Relaxed structures from a DFT study of a neutral Ge atom on Si's site in clean Si(001)-2×1, strained by +3.0% in its plane

They can include metastable forms and reference structures, such as a clean host or a free molecule. Learned potentials proposed many of the starting structures, and made any amorphous part.

A slab (GeH32Si223), relaxed in r2SCAN+rVV10 with the first 64 atoms held:
256
Lattice="15.836 0 0 0 15.836 0 0 0 30" pbc="T T F"
H 1.154 1.98 6
H 2.805 1.98 6
H 5.113 1.98 6
H 6.764 1.98 6
H 9.072 1.98 6
H 10.723 1.98 6
H 13.031 1.98 6
H 14.682 1.98 6
H 1.154 5.939 6
H 2.805 5.939 6
H 5.113 5.939 6
H 6.764 5.939 6
H 9.072 5.939 6
H 10.723 5.939 6
H 13.031 5.939 6
H 14.682 5.939 6
H 1.154 9.898 6
H 2.805 9.898 6
H 5.113 9.898 6
H 6.764 9.898 6
H 9.072 9.898 6
H 10.723 9.898 6
H 13.031 9.898 6
H 14.682 9.898 6
H 1.154 13.857 6
H 2.805 13.857 6
H 5.113 13.857 6
H 6.764 13.857 6
H 9.072 13.857 6
H 10.723 13.857 6
H 13.031 13.857 6
H 14.682 13.857 6
Si 0 1.98 6.942
Si 3.959 1.98 6.942
Si 7.918 1.98 6.942
Si 11.877 1.98 6.942
Si 0 5.939 6.942
Si 3.959 5.939 6.942
Si 7.918 5.939 6.942
Si 11.877 5.939 6.942
Si 0 9.898 6.942
Si 3.959 9.898 6.942
Si 7.918 9.898 6.942
Si 11.877 9.898 6.942
Si 0 13.857 6.942
Si 3.959 13.857 6.942
Si 7.918 13.857 6.942
Si 11.877 13.857 6.942
Si 0 0 8.273
Si 3.959 0 8.273
Si 7.918 0 8.273
Si 11.877 0 8.273
Si 0 3.959 8.273
Si 3.959 3.959 8.273
Si 7.918 3.959 8.273
Si 11.877 3.959 8.273
Si 0 7.918 8.273
Si 3.959 7.918 8.273
Si 7.918 7.918 8.273
Si 11.877 7.918 8.273
Si 0 11.877 8.273
Si 3.959 11.877 8.273
Si 7.918 11.877 8.273
Si 11.877 11.877 8.273
Si 1.98 0 9.596
Si 5.939 0 9.605
Si 9.898 0 9.597
Si 13.857 0 9.605
Si 1.979 3.959 9.597
Si 5.938 3.959 9.605
Si 9.897 3.959 9.597
Si 13.856 3.959 9.605
Si 1.98 7.918 9.597
Si 5.939 7.918 9.605
Si 9.898 7.918 9.597
Si 13.857 7.918 9.605
Si 1.979 11.877 9.596
Si 5.938 11.877 9.605
Si 9.897 11.877 9.597
Si 13.856 11.877 9.605
Si 1.98 1.98 10.921
Si 5.938 1.98 10.936
Si 9.897 1.98 10.922
Si 13.857 1.98 10.936
Si 1.979 5.939 10.921
Si 5.938 5.939 10.936
Si 9.898 5.939 10.922
Si 13.857 5.938 10.936
Si 1.979 9.897 10.921
Si 5.938 9.897 10.936
Si 9.898 9.897 10.922
Si 13.857 9.897 10.936
Si 1.979 13.857 10.92
Si 5.938 13.856 10.936
Si 9.898 13.857 10.921
Si 13.857 13.857 10.936
Si 0.009 1.979 12.257
Si 3.95 1.98 12.257
Si 7.927 1.979 12.257
Si 11.868 1.98 12.257
Si 0.009 5.938 12.257
Si 3.95 5.939 12.257
Si 7.927 5.938 12.257
Si 11.868 5.939 12.257
Si 0.009 9.897 12.257
Si 3.95 9.898 12.257
Si 7.927 9.897 12.257
Si 11.868 9.898 12.257
Si 0.01 13.857 12.255
Si 3.949 13.856 12.255
Si 7.927 13.856 12.256
Si 11.868 13.857 12.256
Si 0.01 -0.001 13.585
Si 3.942 0 13.583
Si 7.926 -0.001 13.585
Si 11.862 0 13.584
Si 0.016 3.959 13.585
Si 3.95 3.96 13.586
Si 7.933 3.959 13.585
Si 11.869 3.959 13.586
Si 0.009 7.917 13.586
Si 3.943 7.918 13.585
Si 7.926 7.918 13.586
Si 11.862 7.918 13.585
Si 0.017 11.877 13.583
Si 3.949 11.878 13.585
Si 7.933 11.877 13.584
Si 11.869 11.878 13.585
Si 1.975 0 14.942
Si 9.893 0 14.94
Si 13.852 -0.001 14.884
Si 1.983 3.959 14.942
Si 5.943 3.959 14.886
Si 9.901 3.959 14.941
Si 13.862 3.959 14.886
Si 1.976 7.918 14.942
Si 5.933 7.918 14.886
Si 9.894 7.918 14.941
Si 13.852 7.918 14.886
Si 1.984 11.877 14.942
Si 5.942 11.878 14.884
Si 9.902 11.877 14.941
Si 13.864 11.879 14.883
Si 5.931 15.834 14.883
Si 5.935 1.977 16.198
Si 13.858 1.978 16.2
Si 5.939 5.939 16.203
Si 13.856 5.938 16.203
Si 5.937 9.899 16.2
Si 13.86 9.9 16.198
Si 5.937 13.856 16.201
Si 13.858 13.857 16.201
Si 1.979 1.98 16.284
Si 9.897 1.979 16.281
Si 1.979 5.938 16.284
Si 9.898 5.939 16.282
Si 1.98 9.897 16.284
Si 9.898 9.898 16.281
Si 1.98 13.857 16.283
Si 9.898 13.857 16.282
Si 4.002 1.98 17.571
Si 7.87 1.975 17.564
Si 11.922 1.977 17.567
Si 15.792 1.98 17.572
Si 4.002 5.937 17.572
Si 7.876 5.94 17.571
Si 11.919 5.937 17.571
Si 15.793 5.94 17.572
Si 4.003 9.897 17.572
Si 7.873 9.9 17.566
Si 11.925 9.902 17.564
Si 15.793 9.897 17.571
Si 4.002 13.855 17.571
Si 7.874 13.857 17.569
Si 11.921 13.856 17.569
Si 15.793 13.858 17.571
Si 4.041 -0.001 18.896
Si 7.883 -0.001 18.899
Si 11.959 -0.001 18.895
Si 15.803 0.001 18.902
Si 3.992 3.959 18.903
Si 7.827 3.954 18.888
Si 11.912 3.954 18.897
Si 15.751 3.961 18.898
Si 4.044 7.916 18.898
Si 7.883 7.923 18.897
Si 11.968 7.923 18.888
Si 15.803 7.918 18.903
Si 3.992 11.876 18.901
Si 7.836 11.878 18.895
Si 11.912 11.878 18.899
Si 15.754 11.878 18.896
Si 2.014 0 20.098
Si 9.857 3.919 20.072
Si 1.943 3.959 20.098
Si 2.015 7.918 20.098
Si 9.938 7.958 20.071
Si 1.945 11.877 20.098
Si 9.865 11.883 20.095
Si 9.93 15.83 20.095
Si 5.966 0 20.352
Si 13.884 0.001 20.353
Si 5.91 3.959 20.357
Si 13.825 3.96 20.357
Si 5.97 7.917 20.357
Si 13.885 7.918 20.357
Si 5.911 11.876 20.353
Si 13.829 11.877 20.352
Si 1.979 1.98 21.391
Si 9.895 1.966 21.389
Si 1.979 5.938 21.39
Ge 9.898 5.939 21.376
Si 1.98 9.898 21.39
Si 9.9 9.912 21.39
Si 1.98 13.856 21.39
Si 9.897 13.857 21.389
Si 5.939 1.978 21.734
Si 13.854 1.98 21.734
Si 5.936 5.938 21.743
Si 13.858 5.939 21.744
Si 5.941 9.897 21.734
Si 13.856 9.899 21.734
Si 5.939 13.856 21.733
Si 13.856 13.857 21.733
Si 3.826 1.882 22.919
Si 11.74 1.891 22.918
Si 0.132 2.076 22.919
Si 8.051 2.073 22.921
Si 0.137 5.841 22.919
Si 3.822 6.037 22.919
Si 3.827 9.801 22.919
Si 11.744 9.804 22.921
Si 0.133 9.995 22.918
Si 8.055 9.986 22.918
Si 0.133 13.758 22.918
Si 8.052 13.754 22.919
Si 3.826 13.955 22.918
Si 11.743 13.959 22.919
Si 8.027 5.834 22.967
Si 11.768 6.042 22.967
Si 1.01 -0.001 23.631
Si 2.949 3.959 23.634
Si 1.011 7.918 23.633
Si 2.949 11.878 23.631
Si 10.867 11.881 23.635
Si 8.928 15.832 23.635
Si 10.872 3.97 23.657
Si 8.923 7.907 23.657
Si 3.233 0 24.271
Si 11.152 0.005 24.274
Si 8.641 3.945 24.293
Si 0.726 3.958 24.27
Si 3.233 7.919 24.272
Si 11.154 7.932 24.293
Si 0.726 11.877 24.27
Si 8.643 11.872 24.274

A slab (GeH32Si223), relaxed in r2SCAN+rVV10 with the first 64 atoms held:
256
Lattice="15.836 0 0 0 15.836 0 0 0 30" pbc="T T F"
H 1.154 1.98 6
H 2.805 1.98 6
H 5.113 1.98 6
H 6.764 1.98 6
H 9.072 1.98 6
H 10.723 1.98 6
H 13.031 1.98 6
H 14.682 1.98 6
H 1.154 5.939 6
H 2.805 5.939 6
H 5.113 5.939 6
H 6.764 5.939 6
H 9.072 5.939 6
H 10.723 5.939 6
H 13.031 5.939 6
H 14.682 5.939 6
H 1.154 9.898 6
H 2.805 9.898 6
H 5.113 9.898 6
H 6.764 9.898 6
H 9.072 9.898 6
H 10.723 9.898 6
H 13.031 9.898 6
H 14.682 9.898 6
H 1.154 13.857 6
H 2.805 13.857 6
H 5.113 13.857 6
H 6.764 13.857 6
H 9.072 13.857 6
H 10.723 13.857 6
H 13.031 13.857 6
H 14.682 13.857 6
Si 0 1.98 6.942
Si 3.959 1.98 6.942
Si 7.918 1.98 6.942
Si 11.877 1.98 6.942
Si 0 5.939 6.942
Si 3.959 5.939 6.942
Si 7.918 5.939 6.942
Si 11.877 5.939 6.942
Si 0 9.898 6.942
Si 3.959 9.898 6.942
Si 7.918 9.898 6.942
Si 11.877 9.898 6.942
Si 0 13.857 6.942
Si 3.959 13.857 6.942
Si 7.918 13.857 6.942
Si 11.877 13.857 6.942
Si 0 0 8.273
Si 3.959 0 8.273
Si 7.918 0 8.273
Si 11.877 0 8.273
Si 0 3.959 8.273
Si 3.959 3.959 8.273
Si 7.918 3.959 8.273
Si 11.877 3.959 8.273
Si 0 7.918 8.273
Si 3.959 7.918 8.273
Si 7.918 7.918 8.273
Si 11.877 7.918 8.273
Si 0 11.877 8.273
Si 3.959 11.877 8.273
Si 7.918 11.877 8.273
Si 11.877 11.877 8.273
Si 1.979 0 9.596
Si 5.938 0 9.605
Si 9.897 0 9.597
Si 13.856 0 9.605
Si 1.98 3.959 9.597
Si 5.939 3.959 9.605
Si 9.898 3.959 9.597
Si 13.857 3.959 9.605
Si 1.979 7.918 9.597
Si 5.938 7.918 9.605
Si 9.897 7.918 9.597
Si 13.856 7.918 9.605
Si 1.98 11.877 9.596
Si 5.939 11.877 9.605
Si 9.898 11.877 9.597
Si 13.857 11.877 9.605
Si 1.979 1.98 10.921
Si 5.938 1.98 10.936
Si 9.898 1.98 10.922
Si 13.857 1.98 10.936
Si 1.979 5.938 10.921
Si 5.938 5.939 10.936
Si 9.898 5.938 10.922
Si 13.857 5.938 10.936
Si 1.979 9.897 10.921
Si 5.938 9.897 10.936
Si 9.897 9.897 10.922
Si 13.857 9.897 10.936
Si 1.979 13.856 10.92
Si 5.938 13.857 10.936
Si 9.898 13.856 10.921
Si 13.857 13.856 10.936
Si 0.009 1.98 12.257
Si 3.95 1.98 12.257
Si 7.927 1.98 12.257
Si 11.868 1.98 12.257
Si 0.009 5.938 12.257
Si 3.95 5.939 12.257
Si 7.927 5.938 12.257
Si 11.868 5.939 12.257
Si 0.009 9.897 12.257
Si 3.95 9.897 12.257
Si 7.927 9.897 12.257
Si 11.868 9.897 12.257
Si 0.01 13.856 12.255
Si 3.949 13.857 12.255
Si 7.927 13.856 12.256
Si 11.868 13.857 12.256
Si 0.017 -0.001 13.583
Si 3.949 0 13.585
Si 7.934 0 13.584
Si 11.869 0 13.585
Si 0.009 3.959 13.586
Si 3.943 3.96 13.585
Si 7.926 3.959 13.586
Si 11.862 3.959 13.585
Si 0.016 7.917 13.585
Si 3.95 7.918 13.586
Si 7.933 7.918 13.585
Si 11.869 7.918 13.586
Si 0.009 11.877 13.585
Si 3.942 11.878 13.583
Si 7.926 11.877 13.585
Si 11.861 11.877 13.584
Si 1.984 0 14.942
Si 5.943 -0.001 14.884
Si 9.902 0 14.941
Si 1.976 3.959 14.942
Si 5.933 3.959 14.886
Si 9.894 3.959 14.941
Si 13.852 3.959 14.886
Si 1.983 7.918 14.942
Si 5.943 7.918 14.886
Si 9.901 7.918 14.941
Si 13.862 7.918 14.886
Si 1.975 11.877 14.942
Si 5.931 11.879 14.883
Si 9.893 11.877 14.941
Si 13.852 11.878 14.884
Si 13.864 15.834 14.883
Si 5.937 1.978 16.199
Si 13.86 1.977 16.198
Si 5.939 5.938 16.203
Si 13.856 5.939 16.203
Si 5.935 9.9 16.198
Si 13.858 9.899 16.2
Si 5.937 13.857 16.201
Si 13.857 13.856 16.202
Si 1.98 1.98 16.283
Si 9.898 1.979 16.282
Si 1.979 5.939 16.283
Si 9.898 5.938 16.282
Si 1.979 9.897 16.283
Si 9.897 9.898 16.282
Si 1.979 13.857 16.282
Si 9.897 13.857 16.282
Si 4.003 1.979 17.571
Si 7.873 1.978 17.567
Si 11.925 1.974 17.564
Si 15.793 1.981 17.571
Si 4.002 5.939 17.571
Si 7.876 5.938 17.571
Si 11.919 5.939 17.571
Si 15.793 5.938 17.572
Si 4.002 9.897 17.571
Si 7.87 9.903 17.564
Si 11.922 9.899 17.567
Si 15.792 9.898 17.571
Si 4.002 13.857 17.571
Si 7.874 13.857 17.569
Si 11.921 13.856 17.569
Si 15.793 13.856 17.571
Si 3.992 0.001 18.901
Si 7.836 0 18.896
Si 11.912 -0.001 18.9
Si 15.754 0 18.896
Si 4.044 3.96 18.897
Si 7.883 3.955 18.898
Si 11.968 3.953 18.888
Si 15.804 3.959 18.903
Si 3.991 7.918 18.903
Si 7.827 7.923 18.889
Si 11.912 7.921 18.898
Si 15.751 7.917 18.897
Si 4.041 11.877 18.896
Si 7.883 11.878 18.898
Si 11.959 11.877 18.895
Si 15.803 11.877 18.901
Si 1.945 0 20.098
Si 9.939 3.918 20.072
Si 2.015 3.959 20.098
Si 1.944 7.919 20.098
Si 9.856 7.957 20.073
Si 2.014 11.877 20.098
Si 9.929 11.883 20.094
Si 9.865 15.831 20.096
Si 5.91 0.001 20.353
Si 13.829 -0.001 20.352
Si 5.969 3.961 20.357
Si 13.885 3.96 20.357
Si 5.91 7.918 20.357
Si 13.826 7.916 20.357
Si 5.966 11.878 20.352
Si 13.884 11.877 20.353
Si 1.98 1.98 21.39
Si 9.901 1.965 21.391
Si 1.98 5.939 21.388
Ge 9.898 5.937 21.378
Si 1.979 9.898 21.39
Si 9.895 9.911 21.39
Si 1.98 13.857 21.389
Si 9.897 13.856 21.389
Si 5.939 1.981 21.734
Si 13.857 1.978 21.734
Si 5.935 5.939 21.743
Si 13.86 5.939 21.743
Si 5.938 9.9 21.734
Si 13.855 9.897 21.734
Si 5.939 13.857 21.732
Si 13.857 13.856 21.732
Si 0.134 1.881 22.919
Si 8.054 1.892 22.917
Si 3.827 2.079 22.919
Si 11.747 2.074 22.923
Si 3.821 5.841 22.919
Si 0.138 6.036 22.919
Si 0.132 9.799 22.919
Si 8.05 9.803 22.921
Si 3.826 9.996 22.919
Si 11.741 9.986 22.916
Si 3.826 13.76 22.917
Si 11.744 13.757 22.916
Si 0.133 13.953 22.917
Si 8.051 13.958 22.917
Si 11.77 5.838 22.967
Si 8.025 6.042 22.967
Si 2.949 0.001 23.631
Si 10.869 0 23.635
Si 1.012 3.957 23.633
Si 2.947 7.92 23.633
Si 1.011 11.876 23.631
Si 8.925 11.879 23.635
Si 8.921 3.97 23.659
Si 10.872 7.909 23.657
Si 0.727 -0.001 24.271
Si 8.644 0.006 24.271
Si 11.153 3.947 24.288
Si 3.234 3.959 24.274
Si 0.726 7.918 24.273
Si 8.641 7.931 24.293
Si 3.233 11.879 24.271
Si 11.15 11.873 24.269

A slab (GeH32Si223), relaxed in r2SCAN+rVV10 with the first 64 atoms held:
256
Lattice="15.836 0 0 0 15.836 0 0 0 30" pbc="T T F"
H 1.154 1.98 6
H 2.805 1.98 6
H 5.113 1.98 6
H 6.764 1.98 6
H 9.072 1.98 6
H 10.723 1.98 6
H 13.031 1.98 6
H 14.682 1.98 6
H 1.154 5.939 6
H 2.805 5.939 6
H 5.113 5.939 6
H 6.764 5.939 6
H 9.072 5.939 6
H 10.723 5.939 6
H 13.031 5.939 6
H 14.682 5.939 6
H 1.154 9.898 6
H 2.805 9.898 6
H 5.113 9.898 6
H 6.764 9.898 6
H 9.072 9.898 6
H 10.723 9.898 6
H 13.031 9.898 6
H 14.682 9.898 6
H 1.154 13.857 6
H 2.805 13.857 6
H 5.113 13.857 6
H 6.764 13.857 6
H 9.072 13.857 6
H 10.723 13.857 6
H 13.031 13.857 6
H 14.682 13.857 6
Si 0 1.98 6.942
Si 3.959 1.98 6.942
Si 7.918 1.98 6.942
Si 11.877 1.98 6.942
Si 0 5.939 6.942
Si 3.959 5.939 6.942
Si 7.918 5.939 6.942
Si 11.877 5.939 6.942
Si 0 9.898 6.942
Si 3.959 9.898 6.942
Si 7.918 9.898 6.942
Si 11.877 9.898 6.942
Si 0 13.857 6.942
Si 3.959 13.857 6.942
Si 7.918 13.857 6.942
Si 11.877 13.857 6.942
Si 0 0 8.273
Si 3.959 0 8.273
Si 7.918 0 8.273
Si 11.877 0 8.273
Si 0 3.959 8.273
Si 3.959 3.959 8.273
Si 7.918 3.959 8.273
Si 11.877 3.959 8.273
Si 0 7.918 8.273
Si 3.959 7.918 8.273
Si 7.918 7.918 8.273
Si 11.877 7.918 8.273
Si 0 11.877 8.273
Si 3.959 11.877 8.273
Si 7.918 11.877 8.273
Si 11.877 11.877 8.273
Si 1.98 0 9.597
Si 5.939 0 9.605
Si 9.898 0 9.597
Si 13.857 0 9.604
Si 1.979 3.959 9.597
Si 5.938 3.959 9.605
Si 9.897 3.959 9.597
Si 13.856 3.959 9.605
Si 1.98 7.918 9.597
Si 5.939 7.918 9.605
Si 9.898 7.918 9.597
Si 13.857 7.918 9.605
Si 1.979 11.877 9.597
Si 5.938 11.877 9.605
Si 9.897 11.877 9.597
Si 13.856 11.877 9.605
Si 1.98 1.979 10.922
Si 5.938 1.979 10.936
Si 9.897 1.979 10.922
Si 13.856 1.979 10.935
Si 1.979 5.938 10.922
Si 5.939 5.939 10.936
Si 9.898 5.938 10.922
Si 13.856 5.938 10.936
Si 1.979 9.898 10.922
Si 5.939 9.898 10.936
Si 9.897 9.898 10.922
Si 13.857 9.898 10.936
Si 1.98 13.857 10.922
Si 5.938 13.857 10.936
Si 9.897 13.857 10.922
Si 13.857 13.857 10.935
Si 0.008 1.978 12.256
Si 3.95 1.98 12.257
Si 7.926 1.979 12.257
Si 11.869 1.979 12.256
Si 0.008 5.938 12.257
Si 3.95 5.939 12.257
Si 7.927 5.938 12.257
Si 11.869 5.938 12.257
Si 0.008 9.897 12.257
Si 3.95 9.898 12.257
Si 7.927 9.897 12.257
Si 11.869 9.898 12.257
Si 0.008 13.857 12.256
Si 3.95 13.857 12.257
Si 7.927 13.857 12.257
Si 11.869 13.857 12.256
Si 0.008 0 13.586
Si 3.944 0 13.585
Si 7.926 0 13.586
Si 11.861 0 13.585
Si 0.014 3.958 13.583
Si 3.951 3.959 13.586
Si 7.934 3.958 13.585
Si 11.87 3.958 13.584
Si 0.008 7.918 13.585
Si 3.943 7.918 13.585
Si 7.927 7.918 13.586
Si 11.862 7.918 13.584
Si 0.014 11.878 13.583
Si 3.951 11.878 13.586
Si 7.934 11.877 13.585
Si 11.87 11.878 13.584
Si 1.976 0 14.941
Si 5.933 0 14.887
Si 9.893 0 14.942
Si 13.851 0 14.886
Si 1.982 3.957 14.939
Si 5.944 3.959 14.886
Si 9.903 3.957 14.939
Si 13.862 3.959 14.886
Si 1.975 7.918 14.941
Si 5.933 7.918 14.886
Si 9.894 7.918 14.941
Si 13.851 7.918 14.886
Si 1.982 11.879 14.939
Si 5.944 11.877 14.886
Si 9.903 11.879 14.939
Si 13.862 11.877 14.886
Si 5.939 1.98 16.204
Si 13.857 1.979 16.203
Si 5.939 5.939 16.202
Si 13.856 5.938 16.203
Si 5.939 9.897 16.203
Si 13.856 9.898 16.203
Si 5.939 13.856 16.203
Si 13.856 13.857 16.202
Si 1.98 1.98 16.282
Si 9.897 1.98 16.282
Si 1.977 5.936 16.278
Si 9.9 5.936 16.278
Si 1.977 9.9 16.278
Si 9.9 9.9 16.278
Si 1.98 13.856 16.282
Si 9.897 13.856 16.282
Si 4.002 1.98 17.572
Si 7.875 1.98 17.572
Si 11.919 1.98 17.57
Si 15.794 1.979 17.57
Si 3.998 5.934 17.566
Si 7.88 5.936 17.565
Si 11.92 5.937 17.571
Si 15.793 5.939 17.57
Si 3.998 9.901 17.566
Si 7.88 9.901 17.565
Si 11.92 9.898 17.571
Si 15.793 9.897 17.571
Si 4.002 13.855 17.571
Si 7.875 13.857 17.571
Si 11.92 13.855 17.57
Si 15.794 13.857 17.57
Si 4.042 0 18.897
Si 7.886 0 18.902
Si 11.959 0 18.895
Si 15.805 0 18.9
Si 3.991 3.959 18.903
Si 7.836 3.959 18.898
Si 11.909 3.959 18.901
Si 15.754 3.959 18.896
Si 4.014 7.918 18.877
Si 7.915 7.918 18.88
Si 11.962 7.918 18.898
Si 15.8 7.918 18.902
Si 3.991 11.877 18.902
Si 7.836 11.877 18.898
Si 11.909 11.877 18.901
Si 15.754 11.877 18.896
Si 2.014 0 20.098
Si 9.933 0 20.099
Si 1.944 3.959 20.099
Si 9.863 3.958 20.099
Si 2.007 7.917 20.1
Si 9.939 7.918 20.102
Si 1.944 11.877 20.099
Si 9.863 11.879 20.1
Si 13.885 0 20.349
Si 5.967 0 20.354
Si 5.91 3.951 20.355
Si 13.828 3.958 20.351
Ge 5.97 7.918 20.359
Si 13.885 7.918 20.352
Si 5.91 11.884 20.355
Si 13.828 11.877 20.351
Si 1.978 1.979 21.391
Si 9.898 1.979 21.391
Si 1.981 5.937 21.393
Si 9.895 5.936 21.393
Si 1.981 9.899 21.392
Si 9.895 9.9 21.393
Si 1.979 13.856 21.391
Si 9.898 13.857 21.392
Si 5.939 1.976 21.735
Si 13.856 1.978 21.73
Si 13.857 5.938 21.732
Si 13.858 9.898 21.732
Si 5.938 13.861 21.736
Si 13.856 13.858 21.73
Si 5.939 5.907 21.76
Si 5.939 9.929 21.759
Si 3.824 1.883 22.921
Si 11.747 1.881 22.918
Si 0.13 2.074 22.918
Si 8.053 2.074 22.921
Si 0.132 5.84 22.92
Si 8.055 5.831 22.93
Si 3.824 6.028 22.929
Si 11.745 6.032 22.917
Si 3.823 9.81 22.929
Si 11.745 9.806 22.917
Si 0.133 9.995 22.919
Si 8.055 10.004 22.931
Si 0.13 13.76 22.917
Si 8.052 13.761 22.922
Si 3.824 13.955 22.921
Si 11.747 13.956 22.919
Si 1.008 -0.001 23.633
Si 8.932 -0.001 23.634
Si 2.941 3.955 23.643
Si 10.872 3.954 23.636
Si 1.008 7.917 23.635
Si 8.921 7.918 23.635
Si 2.94 11.883 23.642
Si 10.872 11.883 23.637
Si 3.23 0.001 24.272
Si 11.155 0.001 24.273
Si 0.717 3.955 24.27
Si 8.652 3.951 24.279
Si 3.23 7.919 24.269
Si 11.145 7.919 24.256
Si 0.716 11.88 24.274
Si 8.653 11.884 24.278
